Crystal record: Zr8CrFe2Pt (C222)

Zr8CrFe2Pt was built from Zr8Fe3Pt (C222; itself a constructed crystal) by replacing 33.3% of the Fe by Cr in an ordered pattern.

How was it computed?
We optimised the atoms and lattice with plane-wave PBEsol in VASP, keeping the symmetry. We then ran r2SCAN (VASP) on the result. For comparison we relaxed it with the machine-learned potential MACE-MPA-0.

Computing times, on virtual CPUs of a shared Intel Xeon server
Method | k-points | One run
PBEsol (VASP) | 7×7×4 | not given
r2SCAN (VASP) | 7×7×4 | not given
MACE-MPA-0 | n/a | under 1 s on 1 CPU
PBEsol+DMFT (w2dynamics) | 8×8×4 | 14 min on 16 CPUs
One run is the wall time to compute the 12-atom cell from scratch, at fixed geometry with those k-points, plus any analysis of its bands, orbitals and charges, which differs between methods. DMFT's k-points and times are for primitive cells, which can have fewer atoms, and one run covers its bands and all the iterations of its loop.

The density of states is a broadened average over interpolated bands, and can be 20% or more from the value at the Fermi level itself. The spins were started parallel, and another order may lie lower.

Where are the atoms?
The crystal is orthorhombic (C222). Its primitive cell in POSCAR format:
Zr8CrFe2Pt
1.0
0 -4.4985 -2.7961
0 4.4985 -2.7961
8.912 0 0
Cr Fe Zr Pt
1 2 8 1
Direct
0 0 0
0.5 0.5 0
0.5 0.5 0.5
0 0.5 0.5764
0.5 0 0.4236
0 0.5 0.9216
0.5 0 0.0784
0.8188 0.6657 0.2411
0.1812 0.3343 0.2411
0.6657 0.8188 0.7589
0.3343 0.1812 0.7589
0 0 0.5

What is known of its stability?
At 0 K, MACE-MPA-0 finds a vibration that is very soft or unstable. Its PBEsol energy of mixing from Zr8Fe3Pt and Zr8Cr3Pt in the C222 structure is +7 meV/atom.

What does the calculation predict?
Property | Method and value
Formation energy (eV/atom) | PBEsol gives −0.229, MACE-MPA-0 gives −0.195
Spin moment per atom (μB) | PBEsol gives 0.04, r2SCAN gives 0.22
Volume per atom (Å³) | PBEsol gives 18.68, MACE-MPA-0 gives 19.44
Density of states within 0.4 eV of E_F (states/eV per atom) | PBEsol gives 1.25, r2SCAN gives 1.06

It has no band gap in PBEsol. r2SCAN-L in the program VASP has no result, as it failed a test of convergence. Dynamical mean-field theory (PBEsol+DMFT in w2dynamics; U = 4.5 eV and J = 0.7 eV on Cr d; U = 6.6 eV and J = 0.82 eV on Fe d) describes the paramagnet at 600 K. Such results depend on U and J. The paramagnet is a Fermi liquid. It has a mass enhancement of 1.2 and unscreened d moments of up to 0.8 μB.